Relaxed structures from a DFT study of O on C's site next to interstitial C in C (Fd-3m)

They can include metastable forms and reference structures, such as a clean host or a free molecule. Learned potentials proposed many of the starting structures, and made any amorphous part.

A periodic cell (C256O), relaxed in HSE06:
257
Lattice="-7.0913 7.0913 7.0913 7.0913 -7.0913 7.0913 7.0913 7.0913 -7.0913" pbc="T T T"
C 6.203 6.199 -6.2
C 7.094 5.316 -5.316
C 5.318 7.087 -5.313
C 6.208 4.428 -4.428
C 4.435 6.203 -4.426
C 6.204 7.974 -4.431
C 3.551 3.547 -3.542
C 7.096 3.542 -3.543
C 5.322 5.317 -3.542
C 3.549 7.094 -3.541
C 7.093 7.087 -3.546
C 5.314 8.859 -3.545
C 2.664 2.663 -2.659
C 6.206 2.66 -2.657
C 4.435 4.434 -2.655
C 7.984 4.426 -2.659
C 2.667 6.213 -2.655
C 6.208 6.202 -2.657
C 4.432 7.977 -2.658
C 2.657 9.753 -2.658
C 3.546 1.777 -1.773
C 7.086 1.772 -1.769
C 5.32 3.548 -1.769
C 8.873 3.535 -1.775
C 1.777 3.551 -1.774
C 3.549 5.322 -1.768
C 7.095 5.315 -1.772
C 1.775 7.094 -1.769
C 5.32 7.091 -1.771
C 3.545 8.866 -1.772
C 10.552 1.713 -1.659
C 2.657 0.891 -0.889
C 6.199 0.891 -0.886
C 11.514 2.632 -0.88
C 4.431 2.663 -0.884
C 7.973 2.656 -0.88
C 2.661 4.435 -0.883
C 6.205 4.435 -0.882
C 9.754 4.426 -0.889
C 0.888 6.206 -0.884
C 4.434 6.208 -0.881
C 2.661 7.98 -0.882
C 0.887 9.751 -0.885
C 9.681 0.862 -0.812
C 3.543 0.007 -0.005
C 7.077 0.004 0.008
C 10.616 -0.02 0.036
C 1.77 1.774 -0.003
C 5.315 1.777 0.002
C 8.828 1.766 0.037
C 12.405 1.765 0.007
C 3.544 3.549 0.003
C 7.089 3.548 0.003
C 10.635 3.539 0.001
C 1.773 5.319 0.003
C 5.318 5.325 0.007
C 0.001 7.09 0.002
C 3.55 7.096 0.007
C 1.776 8.866 0.002
C 0.002 10.636 0.002
C 2.657 -0.88 0.882
C 6.2 -0.872 0.881
C 9.743 -0.897 0.907
C 0.883 0.886 0.884
C 4.429 0.891 0.885
C 7.956 0.889 0.909
C 11.517 0.879 0.898
C 2.656 2.659 0.885
C 6.2 2.663 0.891
C 9.742 2.657 0.895
C 0.883 4.429 0.885
C 4.429 4.436 0.893
C 7.975 4.435 0.889
C 2.66 6.207 0.894
C 6.202 6.215 0.896
C 0.888 7.976 0.89
C 4.441 7.991 0.888
C -0.883 9.747 0.89
C 2.666 9.754 0.883
C 0.889 11.522 0.888
C 3.549 -1.761 1.761
C 10.64 -1.778 1.784
C 7.105 -1.748 1.764
C 1.771 0 1.77
C 5.315 0.007 1.773
C 8.86 0.004 1.785
C -0.003 1.768 1.772
C 3.543 1.774 1.772
C 7.079 1.776 1.785
C 10.633 1.772 1.779
C 1.767 3.539 1.771
C 5.315 3.549 1.776
C 8.86 3.548 1.777
C -0.007 5.313 1.771
C 3.541 5.319 1.783
C 7.088 5.325 1.777
C -1.773 7.089 1.771
C 1.769 7.087 1.78
C 5.324 7.125 1.79
C 0.003 8.862 1.776
C 3.574 8.886 1.764
C -1.77 10.629 1.781
C 1.78 10.635 1.774
C 6.229 -2.617 2.634
C 9.761 -2.654 2.663
C 0.889 -0.89 2.659
C 4.432 -0.88 2.655
C 7.984 -0.874 2.663
C 2.658 0.885 2.657
C 6.199 0.891 2.665
C 9.75 0.889 2.666
C 0.881 2.652 2.658
C 4.429 2.659 2.66
C 7.973 2.662 2.665
C 11.52 2.657 2.66
C -0.894 4.426 2.657
C 2.646 4.42 2.663
C 6.2 4.435 2.664
C 0.873 6.192 2.662
C 4.412 6.199 2.699
C -0.887 7.976 2.659
C 2.65 7.956 2.689
C -2.655 9.748 2.663
C 0.893 9.745 2.664
C 7.142 -3.494 3.528
C 1.779 -1.777 3.544
C 5.327 -1.761 3.538
C 8.88 -1.757 3.548
C 3.546 0 3.544
C 7.092 0.006 3.549
C 1.771 1.768 3.543
C 5.316 1.773 3.548
C 8.862 1.776 3.55
C -0.017 3.528 3.544
C 3.541 3.539 3.546
C 7.088 3.549 3.549
C 10.633 3.547 3.545
C -1.778 5.317 3.542
C -0.007 7.087 3.546
C -1.772 8.864 3.546
C 1.722 5.268 3.553
C 5.31 5.315 3.555
C 3.409 6.941 3.631
C 1.774 8.85 3.555
O 4.566 8.421 3.681
C 6.273 -4.368 4.403
C 4.441 -2.656 4.424
C 8.003 -2.634 4.427
C 2.662 -0.89 4.429
C 6.209 -0.881 4.432
C 0.887 0.882 4.429
C 4.434 0.886 4.43
C 7.979 0.89 4.436
C -0.895 2.65 4.428
C 2.658 2.652 4.429
C 6.204 2.659 4.435
C -2.664 4.433 4.428
C 0.857 4.402 4.43
C 4.424 4.42 4.441
C 7.973 4.437 4.432
C -0.894 6.205 4.428
C 6.185 6.214 4.432
C -2.66 7.982 4.428
C 0.876 7.968 4.442
C 2.676 9.716 4.438
C 2.563 6.106 4.466
C 4.201 7.737 4.677
C 5.318 -3.554 5.3
C 3.55 -1.776 5.315
C 7.095 -1.77 5.317
C 1.776 -0.004 5.315
C 5.321 0 5.318
C 0 1.768 5.313
C 3.551 1.768 5.314
C 7.092 1.774 5.321
C -1.777 3.546 5.312
C 1.767 3.531 5.315
C 5.318 3.54 5.323
C 8.861 3.55 5.318
C -3.549 5.325 5.312
C -0.015 5.312 5.314
C 3.52 5.276 5.343
C 7.086 5.324 5.317
C -1.777 7.1 5.311
C 1.729 7.063 5.346
C 5.289 7.027 5.387
C 7.976 -4.432 6.201
C 6.202 -2.665 6.2
C 0.889 -0.889 6.203
C 4.435 -0.89 6.202
C -0.883 0.887 6.201
C 2.671 0.883 6.194
C 6.207 0.885 6.206
C -2.659 2.664 6.199
C 0.893 2.655 6.192
C 4.435 2.653 6.207
C -4.435 4.438 6.198
C -0.891 4.439 6.191
C 2.65 4.407 6.219
C 6.202 4.429 6.209
C -2.662 6.222 6.189
C 0.86 6.194 6.219
C 6.188 7.974 6.205
C 4.413 6.153 6.257
C 7.088 -3.549 7.088
C 1.774 -1.776 7.09
C 5.317 -1.778 7.087
C 0.006 0.003 7.087
C 3.55 -0.003 7.087
C -1.764 1.782 7.082
C 1.794 1.77 7.07
C 5.322 1.769 7.093
C 3.549 3.533 7.099
C -3.544 3.558 7.079
C 0.013 3.557 7.066
C -5.32 5.321 7.089
C -1.775 5.348 7.062
C 1.768 5.313 7.098
C 5.312 5.293 7.117
C 7.087 7.091 7.09
C 0.922 0.893 7.942
C -0.86 2.687 7.934
C -2.652 4.482 7.927
C 6.201 -4.437 7.978
C 4.43 -2.664 7.976
C 2.663 -0.889 7.974
C 6.203 -0.891 7.975
C 4.435 0.883 7.977
C 2.671 2.655 7.974
C 0.892 4.437 7.974
C 4.434 4.416 7.994
C 0.073 1.797 8.796
C -1.74 3.645 8.769
C 5.314 -3.55 8.863
C 3.545 -1.775 8.862
C 1.781 0.002 8.856
C 3.551 1.77 8.864
C 1.793 3.556 8.857
C -2.575 2.809 9.615
C 0.886 -0.88 9.749
C 4.431 -0.888 9.748
C -0.774 0.946 9.666
C 2.665 0.887 9.747
C 0.922 2.679 9.731
C -4.423 4.432 9.747
C 2.656 -2.657 9.751
C -1.528 2.013 10.407
C 1.77 -1.768 10.635
C 0.005 0.027 10.628
C 3.546 0.002 10.634
C 1.783 1.78 10.631
C -3.506 3.551 10.617
C 2.657 -0.882 11.519
C 0.892 0.894 11.519
C 1.772 0.004 12.407
C 0 1.777 12.394
C 0.883 -0.883 13.293

A periodic cell (C256O), relaxed in DD-r2SCAN (17.3% exact exchange):
257
Lattice="-7.0913 7.0913 7.0913 7.0913 -7.0913 7.0913 7.0913 7.0913 -7.0913" pbc="T T T"
C 6.203 6.2 -6.2
C 7.094 5.316 -5.317
C 5.319 7.088 -5.313
C 6.209 4.429 -4.429
C 4.436 6.204 -4.426
C 6.204 7.974 -4.432
C 3.552 3.548 -3.543
C 7.097 3.543 -3.544
C 5.323 5.318 -3.542
C 3.55 7.095 -3.541
C 5.315 8.86 -3.546
C 2.665 2.664 -2.66
C 6.207 2.66 -2.657
C 4.436 4.434 -2.656
C 7.985 4.426 -2.66
C 2.668 6.214 -2.656
C 6.209 6.203 -2.658
C 4.433 7.978 -2.658
C 2.658 9.754 -2.659
C 3.547 1.778 -1.774
C 7.087 1.773 -1.769
C 5.32 3.549 -1.77
C 8.874 3.536 -1.776
C 1.778 3.552 -1.775
C 3.55 5.323 -1.769
C 7.096 5.316 -1.773
C 1.776 7.095 -1.77
C 5.321 7.092 -1.772
C 3.546 8.867 -1.773
C 10.552 1.712 -1.66
C 2.658 0.892 -0.89
C 6.199 0.892 -0.886
C 11.515 2.632 -0.881
C 4.432 2.664 -0.885
C 7.973 2.657 -0.881
C 2.662 4.436 -0.884
C 6.206 4.436 -0.882
C 0.889 6.207 -0.884
C 4.435 6.209 -0.882
C 2.662 7.981 -0.883
C 0.888 9.752 -0.885
C 9.682 0.864 -0.813
C 3.544 0.008 -0.006
C 7.078 0.005 0.007
C 10.617 -0.02 0.036
C 1.771 1.774 -0.004
C 5.316 1.778 0.001
C 8.829 1.766 0.036
C 12.405 1.766 0.006
C 3.545 3.55 0.002
C 7.089 3.549 0.002
C 10.636 3.54 0
C 1.774 5.32 0.003
C 5.319 5.326 0.007
C 0.002 7.091 0.001
C 3.551 7.097 0.006
C 1.777 8.866 0.001
C 0.003 10.636 0.001
C 2.657 -0.879 0.881
C 6.201 -0.871 0.88
C 9.744 -0.896 0.907
C 0.883 0.886 0.883
C 4.429 0.892 0.885
C 7.957 0.89 0.908
C 11.518 0.879 0.897
C 2.657 2.66 0.884
C 6.201 2.663 0.89
C 9.742 2.657 0.894
C 0.884 4.43 0.885
C 4.43 4.437 0.892
C 7.976 4.436 0.888
C 2.661 6.208 0.893
C 6.203 6.216 0.895
C 0.889 7.977 0.89
C 4.442 7.992 0.888
C -0.882 9.748 0.889
C 2.667 9.755 0.883
C 0.89 11.523 0.887
C 3.55 -1.76 1.76
C 10.641 -1.777 1.784
C 7.105 -1.747 1.764
C 1.772 0.001 1.769
C 5.316 0.008 1.772
C 8.861 0.005 1.784
C -0.003 1.769 1.771
C 3.543 1.774 1.771
C 7.08 1.776 1.784
C 10.633 1.773 1.779
C 1.768 3.54 1.77
C 5.316 3.55 1.776
C 8.861 3.549 1.777
C -0.006 5.314 1.77
C 3.542 5.32 1.782
C 7.088 5.326 1.776
C -1.772 7.089 1.77
C 1.77 7.088 1.779
C 5.325 7.127 1.789
C 0.004 8.862 1.775
C 3.576 8.887 1.763
C -1.769 10.63 1.781
C 1.781 10.635 1.774
C 6.23 -2.616 2.633
C 9.763 -2.653 2.663
C 0.889 -0.889 2.658
C 4.433 -0.879 2.654
C 7.985 -0.873 2.662
C 2.658 0.886 2.656
C 6.2 0.892 2.665
C 9.75 0.89 2.665
C 0.881 2.653 2.657
C 4.43 2.66 2.659
C 7.974 2.663 2.664
C 11.52 2.658 2.66
C -0.893 4.427 2.656
C 2.647 4.421 2.662
C 6.201 4.436 2.664
C 0.874 6.193 2.661
C 4.412 6.2 2.699
C -0.886 7.976 2.659
C 2.65 7.956 2.689
C -2.654 9.748 2.662
C 0.893 9.746 2.663
C 7.144 -3.493 3.527
C 1.78 -1.776 3.543
C 5.328 -1.76 3.537
C 8.881 -1.756 3.548
C 0.002 -0.003 3.545
C 3.547 0.001 3.543
C 7.093 0.007 3.549
C 1.772 1.769 3.542
C 5.317 1.774 3.547
C 8.863 1.777 3.549
C -0.016 3.529 3.543
C 3.542 3.539 3.546
C 7.089 3.55 3.548
C -1.777 5.318 3.541
C -0.006 7.087 3.546
C -1.771 8.865 3.546
C 1.723 5.269 3.553
C 5.31 5.316 3.555
C 3.41 6.941 3.632
C 1.775 8.851 3.554
O 4.572 8.421 3.684
C 6.274 -4.367 4.401
C 4.442 -2.655 4.423
C 8.004 -2.633 4.426
C 2.663 -0.889 4.429
C 6.209 -0.88 4.431
C 0.888 0.883 4.428
C 4.435 0.887 4.43
C 7.98 0.891 4.435
C -0.894 2.651 4.427
C 2.659 2.653 4.429
C 6.205 2.66 4.434
C -2.663 4.434 4.427
C 0.858 4.403 4.429
C 4.425 4.421 4.441
C 7.974 4.438 4.431
C -0.893 6.205 4.428
C 6.185 6.215 4.432
C -2.659 7.983 4.428
C 0.877 7.969 4.441
C 2.676 9.717 4.437
C 2.564 6.107 4.465
C 4.203 7.739 4.676
C 5.319 -3.554 5.298
C 3.551 -1.775 5.314
C 7.096 -1.769 5.316
C 1.777 -0.003 5.314
C 5.322 0.001 5.317
C 0.001 1.769 5.312
C 3.552 1.769 5.313
C 7.093 1.775 5.321
C -1.776 3.547 5.311
C 1.768 3.532 5.314
C 5.318 3.541 5.322
C 8.862 3.551 5.317
C -3.548 5.325 5.311
C -0.014 5.312 5.314
C 3.52 5.276 5.342
C 7.086 5.325 5.316
C -1.777 7.101 5.31
C 1.729 7.064 5.346
C 5.288 7.027 5.387
C 7.976 -4.431 6.2
C 2.664 -2.665 6.201
C 6.203 -2.665 6.199
C 0.89 -0.889 6.202
C 4.436 -0.889 6.201
C -0.882 0.888 6.2
C 2.672 0.884 6.193
C 6.208 0.886 6.206
C -2.658 2.665 6.198
C 0.894 2.656 6.191
C 4.436 2.654 6.206
C -4.434 4.438 6.198
C -0.89 4.44 6.19
C 2.651 4.408 6.218
C 6.203 4.429 6.209
C -2.661 6.223 6.188
C 0.861 6.195 6.218
C 6.188 7.974 6.204
C 4.414 6.154 6.256
C 7.089 -3.549 7.087
C 1.775 -1.775 7.089
C 5.318 -1.777 7.087
C 0.007 0.004 7.086
C 3.551 -0.002 7.087
C -1.763 1.783 7.081
C 1.795 1.771 7.07
C 5.323 1.77 7.092
C 3.55 3.533 7.098
C -3.543 3.559 7.078
C 0.014 3.557 7.065
C -5.319 5.322 7.088
C -1.775 5.349 7.062
C 1.769 5.314 7.097
C 5.313 5.293 7.116
C 7.088 7.092 7.089
C 0.923 0.894 7.941
C -0.858 2.688 7.933
C -2.651 4.483 7.927
C 6.202 -4.436 7.977
C 4.431 -2.664 7.975
C 2.664 -0.888 7.973
C 6.204 -0.89 7.975
C 4.436 0.884 7.976
C 2.672 2.656 7.973
C 0.893 4.438 7.973
C 4.435 4.417 7.993
C 0.075 1.797 8.795
C -1.739 3.645 8.768
C 5.315 -3.549 8.862
C 3.546 -1.774 8.861
C 1.782 0.003 8.855
C 3.552 1.771 8.863
C 1.794 3.556 8.856
C -2.572 2.811 9.614
C 2.657 -2.656 9.75
C 0.887 -0.879 9.748
C 4.432 -0.887 9.747
C -0.772 0.949 9.665
C 2.666 0.888 9.746
C 0.923 2.68 9.73
C -4.422 4.432 9.746
C -1.528 2.013 10.407
C 3.543 -3.544 10.636
C 1.771 -1.767 10.635
C 0.006 0.029 10.627
C 3.547 0.002 10.633
C 1.784 1.781 10.63
C -3.505 3.552 10.616
C 2.658 -0.882 11.519
C 0.893 0.895 11.518
C 1.773 0.005 12.406
C 0 1.778 12.392
C 0.883 -0.882 13.293

A periodic cell (C256O), relaxed in r2SCAN:
257
Lattice="-7.1195 7.1195 7.1195 7.1195 -7.1195 7.1195 7.1195 7.1195 -7.1195" pbc="T T T"
C 6.228 6.225 -6.225
C 7.123 5.338 -5.338
C 5.34 7.116 -5.334
C 6.234 4.447 -4.446
C 4.453 6.229 -4.444
C 6.229 8.006 -4.449
C 3.566 3.562 -3.557
C 7.125 3.557 -3.558
C 5.344 5.339 -3.556
C 3.564 7.123 -3.555
C 5.336 8.895 -3.56
C 2.676 2.675 -2.67
C 6.231 2.671 -2.668
C 8.017 4.444 -2.671
C 4.454 4.452 -2.666
C 2.679 6.238 -2.667
C 6.233 6.228 -2.669
C 4.451 8.01 -2.669
C 2.668 9.793 -2.67
C 3.561 1.785 -1.781
C 7.115 1.78 -1.776
C 1.786 3.566 -1.782
C 5.342 3.563 -1.777
C 8.909 3.55 -1.783
C 3.564 5.344 -1.776
C 7.124 5.337 -1.78
C 1.783 7.123 -1.777
C 5.342 7.12 -1.779
C 3.56 8.902 -1.78
C 10.595 1.718 -1.666
C 2.669 0.895 -0.893
C 6.224 0.895 -0.89
C 11.56 2.642 -0.884
C 4.45 2.674 -0.889
C 8.005 2.667 -0.884
C 9.794 4.444 -0.894
C 2.672 4.453 -0.888
C 6.231 4.454 -0.886
C 0.892 6.232 -0.888
C 4.452 6.234 -0.885
C 2.673 8.013 -0.886
C 0.892 9.791 -0.889
C 9.721 0.868 -0.816
C 3.558 0.008 -0.006
C 7.106 0.005 0.007
C 10.659 -0.02 0.037
C 1.778 1.781 -0.004
C 5.337 1.785 0.001
C 8.864 1.773 0.036
C 12.455 1.773 0.006
C 3.559 3.564 0.002
C 7.118 3.563 0.003
C 10.678 3.554 0
C 1.781 5.341 0.002
C 5.34 5.347 0.007
C 0.002 7.119 0.001
C 3.565 7.125 0.006
C 1.784 8.902 0.001
C 0.003 10.679 0.001
C 2.668 -0.883 0.884
C 6.226 -0.874 0.884
C 9.783 -0.899 0.91
C 0.887 0.89 0.887
C 4.447 0.896 0.888
C 7.989 0.894 0.911
C 11.563 0.883 0.901
C 2.667 2.67 0.888
C 6.226 2.674 0.894
C 9.781 2.668 0.898
C 0.887 4.448 0.888
C 4.448 4.454 0.896
C 8.008 4.453 0.891
C 2.671 6.233 0.897
C 6.227 6.241 0.899
C 0.892 8.009 0.893
C 4.459 8.024 0.891
C -0.886 9.787 0.893
C 2.677 9.794 0.886
C 0.893 11.569 0.89
C 3.564 -1.767 1.767
C 7.134 -1.754 1.771
C 10.684 -1.784 1.791
C 1.779 0.001 1.776
C 5.337 0.008 1.779
C 8.896 0.005 1.792
C -0.003 1.776 1.778
C 3.558 1.782 1.778
C 7.108 1.783 1.792
C 10.676 1.78 1.786
C 1.775 3.554 1.777
C 5.337 3.564 1.783
C 8.896 3.563 1.784
C -0.006 5.335 1.777
C 3.556 5.34 1.789
C 7.117 5.347 1.783
C -1.779 7.117 1.777
C 1.777 7.116 1.786
C 5.346 7.155 1.795
C 0.004 8.898 1.782
C 3.59 8.923 1.769
C -1.776 10.672 1.788
C 1.788 10.678 1.781
C 6.255 -2.625 2.643
C 9.802 -2.664 2.673
C 0.893 -0.892 2.669
C 4.451 -0.882 2.665
C 8.017 -0.876 2.673
C 2.669 0.89 2.667
C 6.225 0.896 2.675
C 9.789 0.893 2.676
C 0.885 2.663 2.667
C 4.448 2.67 2.67
C 8.006 2.674 2.675
C 11.566 2.669 2.67
C -0.897 4.444 2.667
C 2.658 4.438 2.673
C 6.226 4.454 2.674
C 0.877 6.217 2.672
C 4.43 6.224 2.71
C -0.889 8.008 2.669
C 2.66 7.987 2.699
C -2.665 9.787 2.673
C 0.897 9.785 2.674
C 7.172 -3.507 3.541
C 1.787 -1.783 3.557
C 5.35 -1.767 3.551
C 8.916 -1.763 3.562
C 0.002 -0.003 3.559
C 3.561 0.001 3.557
C 7.122 0.007 3.563
C 1.779 1.776 3.556
C 5.338 1.781 3.562
C 8.899 1.784 3.563
C -0.016 3.543 3.558
C 3.556 3.553 3.56
C 7.117 3.564 3.562
C -1.784 5.339 3.555
C 1.73 5.29 3.568
C 5.331 5.337 3.569
C 3.423 6.968 3.647
C -0.007 7.115 3.56
C -1.778 8.9 3.56
C 1.782 8.886 3.568
O 4.587 8.455 3.696
C 6.299 -4.384 4.418
C 4.46 -2.666 4.44
C 8.035 -2.643 4.443
C 2.674 -0.892 4.446
C 6.234 -0.884 4.449
C 0.892 0.886 4.446
C 4.452 0.89 4.447
C -0.898 2.662 4.445
C 2.67 2.663 4.446
C 0.861 4.421 4.446
C -2.673 4.452 4.444
C 8.006 4.455 4.449
C -0.897 6.23 4.445
C 6.21 6.239 4.449
C -2.669 8.015 4.445
C 8.011 0.894 4.453
C 6.229 2.671 4.452
C 4.442 4.438 4.459
C 2.575 6.131 4.482
C 0.88 8 4.459
C 2.686 9.755 4.455
C 4.22 7.77 4.695
C 5.34 -3.568 5.319
C 3.565 -1.782 5.335
C 7.124 -1.776 5.337
C 1.784 -0.003 5.335
C 5.343 0.001 5.339
C 0.001 1.776 5.333
C 3.566 1.776 5.334
C 7.121 1.782 5.342
C 1.775 3.545 5.335
C -1.783 3.561 5.332
C 5.339 3.555 5.343
C 8.897 3.565 5.338
C -3.562 5.347 5.332
C -0.015 5.333 5.335
C 7.115 5.347 5.337
C -1.784 7.129 5.331
C 3.534 5.297 5.364
C 1.736 7.091 5.367
C 5.309 7.056 5.408
C 8.008 -4.449 6.225
C 6.228 -2.675 6.224
C 0.893 -0.892 6.227
C 4.453 -0.892 6.226
C -0.885 0.891 6.224
C 2.682 0.888 6.218
C 6.232 0.89 6.23
C -2.669 2.676 6.222
C 0.898 2.666 6.215
C 4.454 2.664 6.231
C 2.662 4.426 6.243
C 6.228 4.447 6.233
C -4.452 4.456 6.222
C -0.894 4.457 6.214
C -2.671 6.247 6.212
C 0.864 6.22 6.243
C 6.213 8.006 6.229
C 4.432 6.178 6.281
C 7.117 -3.563 7.115
C 1.782 -1.782 7.117
C 5.339 -1.784 7.115
C 0.007 0.004 7.114
C 3.566 -0.002 7.115
C -1.77 1.791 7.108
C 1.802 1.778 7.098
C 5.344 1.777 7.12
C 3.564 3.547 7.126
C -3.557 3.573 7.106
C 0.014 3.571 7.093
C -5.341 5.343 7.116
C 1.776 5.335 7.126
C 5.334 5.315 7.145
C -1.782 5.37 7.09
C 7.116 7.12 7.117
C 6.227 -4.454 8.009
C 4.448 -2.674 8.007
C 2.675 -0.892 8.005
C 6.229 -0.893 8.006
C 0.927 0.898 7.973
C 4.454 0.887 8.008
C -0.862 2.699 7.964
C 2.683 2.666 8.005
C 4.453 4.435 8.025
C -2.661 4.501 7.958
C 0.897 4.456 8.004
C 0.075 1.804 8.83
C -1.747 3.66 8.803
C 5.336 -3.563 8.897
C 3.56 -1.781 8.896
C 1.789 0.003 8.89
C 3.566 1.778 8.898
C 1.801 3.57 8.892
C -0.775 0.953 9.704
C -2.582 2.823 9.652
C 2.667 -2.667 9.789
C 0.891 -0.882 9.787
C 4.449 -0.89 9.786
C 2.677 0.891 9.785
C 0.927 2.691 9.768
C -4.439 4.45 9.784
C -1.533 2.021 10.449
C 3.557 -3.558 10.678
C 1.778 -1.774 10.677
C 0.007 0.029 10.669
C 3.561 0.002 10.675
C 1.792 1.788 10.673
C -3.519 3.567 10.658
C 2.669 -0.885 11.564
C 0.897 0.898 11.564
C 0.001 1.785 12.442
C 1.78 0.005 12.456
C 0.887 -0.886 13.345
